Relaxed structures from a DFT study of N2H4 adsorbed on 4H-SiC(0001), with one OH on each top Si atom

They can include metastable forms and reference structures, such as a clean host or a free molecule. Learned potentials proposed many of the starting structures, and made any amorphous part.

A slab (C48H28N2O12Si48), relaxed in r2SCAN+rVV10 with the first 36 atoms held:
138
Lattice="10.6518 0 0 -5.3259 9.2248 0 0 0 28" pbc="T T F"
H 0 0 5
H 5.326 0 5
H 2.663 1.538 5
H 7.989 1.538 5
H 0 3.075 5
H 5.326 3.075 5
H -2.663 4.613 5
H 2.663 4.613 5
H 0 6.15 5
H 5.326 6.15 5
H -2.663 7.688 5
H 2.663 7.688 5
C 0 0 6.098
C 5.326 0 6.098
C 2.663 1.537 6.098
C 7.989 1.537 6.098
C 0 3.075 6.098
C 5.326 3.075 6.098
C -2.663 4.612 6.098
C 2.663 4.612 6.098
C 0 6.15 6.098
C 5.326 6.15 6.098
C -2.663 7.687 6.098
C 2.663 7.687 6.098
Si 3.551 0 6.729
Si 8.877 0 6.729
Si 0.888 1.537 6.729
Si 6.213 1.537 6.729
Si -1.775 3.075 6.729
Si 3.551 3.075 6.729
Si 0.888 4.612 6.729
Si 6.213 4.612 6.729
Si -1.775 6.15 6.729
Si 3.551 6.15 6.729
Si -4.438 7.687 6.729
Si 0.888 7.687 6.729
C 3.551 0 8.615
C 8.877 0.001 8.618
C 0.887 1.537 8.617
C 6.215 1.536 8.617
C -1.775 3.076 8.617
C 3.551 3.076 8.616
C 0.887 4.61 8.617
C 6.214 4.612 8.617
C -1.776 6.151 8.617
C 3.552 6.151 8.615
C -4.439 7.688 8.618
C 0.888 7.685 8.617
Si -0.001 0.001 9.25
Si 2.663 1.538 9.243
Si 7.991 1.539 9.249
Si -0.001 3.073 9.249
Si 5.327 3.073 9.244
Si -2.662 4.614 9.248
Si 2.663 4.615 9.243
Si 0 6.147 9.247
Si 5.327 6.149 9.245
Si -2.663 7.69 9.246
Si 2.663 7.688 9.245
Si 0.001 9.222 9.244
C 10.649 0 11.137
C 2.664 1.539 11.123
C 7.991 1.542 11.135
C 0 3.07 11.134
C 5.327 3.071 11.126
C -2.661 4.617 11.132
C 2.664 4.618 11.124
C -0.001 6.144 11.132
C 5.327 6.147 11.127
C -2.664 7.693 11.129
C 2.664 7.689 11.128
C 0.001 9.219 11.125
Si 1.774 0.008 11.765
Si 7.101 0.004 11.76
Si -0.888 1.536 11.784
Si 4.439 1.53 11.757
Si 1.779 3.08 11.757
Si 7.101 3.082 11.765
Si -0.887 4.604 11.774
Si 4.439 4.607 11.757
Si -3.55 6.157 11.762
Si 1.774 6.154 11.763
Si -0.888 7.681 11.761
Si 4.439 7.682 11.763
C 7.106 0.01 13.645
C 4.446 1.519 13.646
C 1.79 3.09 13.632
C 4.446 4.598 13.646
C 1.778 0.02 13.66
C -0.883 1.532 13.693
C 7.105 3.092 13.657
C -0.883 4.595 13.671
C -3.544 6.169 13.654
C 1.778 6.163 13.658
C -0.885 7.673 13.651
C 4.444 7.672 13.655
Si 2.678 1.562 14.256
Si 7.988 1.551 14.274
Si 0.036 3.069 14.303
Si 5.334 3.056 14.255
Si -2.654 4.631 14.265
Si 2.678 4.626 14.254
Si 0.009 6.135 14.268
Si 5.338 6.131 14.256
Si -2.652 7.71 14.261
Si 2.674 7.704 14.259
Si 0.012 9.205 14.255
Si 5.334 9.208 14.275
O 2.768 1.65 15.905
O 7.947 1.586 15.924
O 0.302 3.046 15.905
O 5.409 2.97 15.91
O -2.592 4.73 15.921
O 2.818 4.706 15.901
O 5.432 6.048 15.91
O 0.093 6.089 15.92
O -2.548 7.787 15.913
O 2.784 7.781 15.91
O -5.247 9.087 15.93
O 0.107 9.137 15.907
H 7.065 1.861 16.232
H 1.985 2.105 16.269
H 4.589 2.613 16.29
H 1.994 4.971 16.336
H 7.254 5.137 16.281
H 4.637 5.65 16.302
H -0.736 5.786 16.322
H -3.337 8.177 16.32
H 1.992 8.166 16.318
H 4.633 8.602 16.27
H -0.694 8.766 16.309
H -0.357 3.15 16.7
H 8.52 2.992 17.576
H -0.428 1.215 17.676
N -1.199 3.004 17.977
N -0.779 1.728 18.481
H -1.153 3.681 18.727
H 9.066 1.213 18.822

A slab (C48H28N2O12Si48), relaxed in r2SCAN+rVV10 with the first 36 atoms held:
138
Lattice="10.6518 0 0 -5.3259 9.2248 0 0 0 28" pbc="T T F"
H 0 0 5
H 5.326 0 5
H 2.663 1.538 5
H 7.989 1.538 5
H 0 3.075 5
H 5.326 3.075 5
H -2.663 4.613 5
H 2.663 4.613 5
H 0 6.15 5
H 5.326 6.15 5
H -2.663 7.688 5
H 2.663 7.688 5
C 0 0 6.098
C 5.326 0 6.098
C 2.663 1.537 6.098
C 7.989 1.537 6.098
C 0 3.075 6.098
C 5.326 3.075 6.098
C -2.663 4.612 6.098
C 2.663 4.612 6.098
C 0 6.15 6.098
C 5.326 6.15 6.098
C -2.663 7.687 6.098
C 2.663 7.687 6.098
Si 3.551 0 6.729
Si 8.877 0 6.729
Si 0.888 1.537 6.729
Si 6.213 1.537 6.729
Si -1.775 3.075 6.729
Si 3.551 3.075 6.729
Si 0.888 4.612 6.729
Si 6.213 4.612 6.729
Si -1.775 6.15 6.729
Si 3.551 6.15 6.729
Si -4.438 7.687 6.729
Si 0.888 7.687 6.729
C 3.55 0.001 8.617
C 8.877 0.001 8.615
C 0.887 1.538 8.618
C 6.214 1.535 8.617
C -1.775 3.076 8.618
C 3.551 3.075 8.615
C 0.887 4.612 8.617
C 6.215 4.611 8.617
C -1.775 6.151 8.618
C 3.551 6.151 8.616
C -4.437 7.687 8.617
C 0.887 7.685 8.617
Si 0.001 -0.001 9.245
Si 2.663 1.54 9.245
Si 7.989 1.538 9.245
Si -0.001 3.076 9.25
Si 5.326 3.072 9.244
Si -2.661 4.614 9.249
Si 2.663 4.613 9.243
Si -0.001 6.148 9.249
Si 5.327 6.148 9.244
Si -2.662 7.689 9.248
Si 2.663 7.69 9.243
Si -0.001 9.222 9.247
C 2.662 1.543 11.129
C 7.989 1.54 11.127
C -0.003 3.075 11.137
C 5.326 3.069 11.125
C -2.661 4.617 11.135
C 2.664 4.614 11.123
C -0.001 6.145 11.134
C 5.327 6.146 11.126
C -2.662 7.691 11.132
C 2.664 7.693 11.124
C -5.325 9.222 11.127
C -0.001 9.218 11.132
Si 1.776 0.007 11.762
Si 7.1 0.005 11.763
Si 4.438 1.531 11.761
Si 9.764 1.532 11.763
Si 1.774 3.083 11.765
Si 7.101 3.079 11.76
Si -0.888 4.611 11.784
Si 4.439 4.605 11.757
Si -3.551 6.156 11.765
Si 1.779 6.155 11.757
Si -0.887 7.678 11.774
Si 4.439 7.682 11.757
C 7.106 3.085 13.645
C 4.446 4.594 13.646
C 1.79 6.165 13.633
C 4.446 7.673 13.646
C 1.781 0.019 13.654
C 7.104 0.013 13.658
C 4.441 1.523 13.651
C 9.769 1.522 13.654
C 1.777 3.094 13.66
C -0.884 4.606 13.693
C -3.548 6.167 13.657
C -0.883 7.67 13.671
Si 2.674 1.56 14.261
Si 7.999 1.554 14.259
Si 0.008 3.058 14.275
Si 5.338 3.055 14.255
Si -2.664 4.626 14.274
Si 2.678 4.637 14.256
Si 0.035 6.143 14.304
Si 5.333 6.131 14.255
Si -2.654 7.706 14.265
Si 2.678 7.7 14.254
Si -5.314 9.206 14.256
Si 0.009 9.21 14.268
O 2.778 1.637 15.913
O 8.11 1.631 15.91
O 0.079 2.936 15.93
O 5.433 2.987 15.907
O 2.768 4.724 15.906
O 7.947 4.661 15.924
O 5.409 6.045 15.91
O 0.301 6.12 15.905
O -2.594 7.805 15.921
O 2.818 7.781 15.901
O -5.221 9.123 15.909
O 0.093 9.164 15.92
H 7.065 4.935 16.231
H 1.988 2.026 16.32
H 7.318 2.015 16.318
H -0.693 2.45 16.27
H 4.632 2.616 16.309
H 1.985 5.178 16.27
H 4.589 5.687 16.29
H 1.994 8.046 16.336
H -3.4 8.212 16.28
H 4.636 8.725 16.302
H -0.735 8.862 16.322
H -0.358 6.224 16.701
H -2.136 6.079 17.57
H -0.449 4.286 17.672
N -1.204 6.081 17.974
N -0.799 4.8 18.477
H -1.155 6.755 18.727
H -1.611 4.291 18.812
